Relaxed structures: P63/mmc Ti(10-10) on Fm-3m NaI(100)

3 cells of Ti(10-10) on 2 of NaI(100), with [0001] along [011]; the film is strained by +2.7% and −2.7% in the plane and −0.5% along its normal. The learned potential PET-MAD placed the film on the substrate, for up to three pairs of terminations. DFT then relaxed up to 6 Å on each side of the interface, with the rest of the substrate held and the rest of the film rigid, and the same atoms of each slab alone.

The interface (I12Na12Ti30), relaxed in r2SCAN+rVV10:
54
Lattice="4.512 0 0 0 9.0239 0 0 0 43.2" pbc="T T F"
I 0.006 4.511 6.918
I 0.006 9.023 6.918
Na 2.263 2.256 7.091
Na 2.263 6.768 7.091
Na 0.012 0.005 10.128
Na 0.012 4.517 10.128
I 2.259 2.257 10.194
I 2.259 6.769 10.194
I 0 0 13.351
Na 2.256 2.256 13.351
I 0 4.512 13.351
Na 2.256 6.768 13.351
Na 0 0 16.541
I 2.256 2.256 16.541
Na 0 4.512 16.541
I 2.256 6.768 16.541
Na 2.255 2.254 19.612
Na 2.255 6.764 19.737
I 4.511 4.538 19.778
I 4.511 8.991 19.771
I 2.255 2.239 22.664
I 2.255 6.767 23.092
Na 0 0.098 23.16
Na 4.511 4.395 23.176
Ti 2.255 2.279 25.541
Ti 2.254 5.271 25.711
Ti 2.254 8.285 25.697
Ti 4.51 0.804 26.471
Ti 4.51 3.738 26.469
Ti 4.511 6.787 26.515
Ti 2.254 0.771 28.152
Ti 2.254 3.749 28.155
Ti 2.255 6.774 28.171
Ti 4.511 5.274 28.927
Ti 4.511 8.281 28.93
Ti 4.51 2.264 28.956
Ti 2.254 2.264 30.685
Ti 2.254 5.272 30.685
Ti 2.254 8.28 30.685
Ti 0 0.764 31.461
Ti 0 3.772 31.461
Ti 0 6.78 31.461
Ti 2.248 0.749 33.2
Ti 2.248 3.757 33.2
Ti 2.248 6.765 33.2
Ti 4.503 2.261 33.944
Ti 4.503 5.269 33.944
Ti 4.503 8.277 33.944
Ti 2.249 2.239 35.592
Ti 2.249 5.247 35.592
Ti 2.249 8.255 35.592
Ti 4.503 0.744 36.347
Ti 4.503 3.752 36.347
Ti 4.503 6.76 36.347

The strained slab of P63/mmc Ti(10-10) alone (Ti30), relaxed in r2SCAN+rVV10:
30
Lattice="4.512 0 0 0 9.0239 0 0 0 24" pbc="T T F"
Ti 2.26 2.247 6.615
Ti 2.261 5.252 6.615
Ti 2.261 8.264 6.614
Ti 0.005 0.752 7.405
Ti 0.005 3.76 7.405
Ti 0.006 6.768 7.407
Ti 2.261 0.718 9.088
Ti 2.261 3.726 9.088
Ti 2.261 6.734 9.088
Ti 0.006 2.233 9.862
Ti 0.006 5.241 9.862
Ti 0.006 8.249 9.863
Ti 2.262 2.22 11.609
Ti 2.262 5.228 11.609
Ti 2.262 8.236 11.609
Ti 0.008 0.721 12.385
Ti 0.008 3.729 12.385
Ti 0.008 6.737 12.385
Ti 2.256 0.706 14.123
Ti 2.256 3.713 14.123
Ti 2.256 6.721 14.123
Ti 4.511 2.217 14.868
Ti 4.511 5.225 14.868
Ti 4.511 8.233 14.868
Ti 2.257 2.196 16.516
Ti 2.257 5.204 16.516
Ti 2.257 8.212 16.516
Ti 4.511 0.701 17.271
Ti 4.511 3.709 17.271
Ti 4.511 6.717 17.271
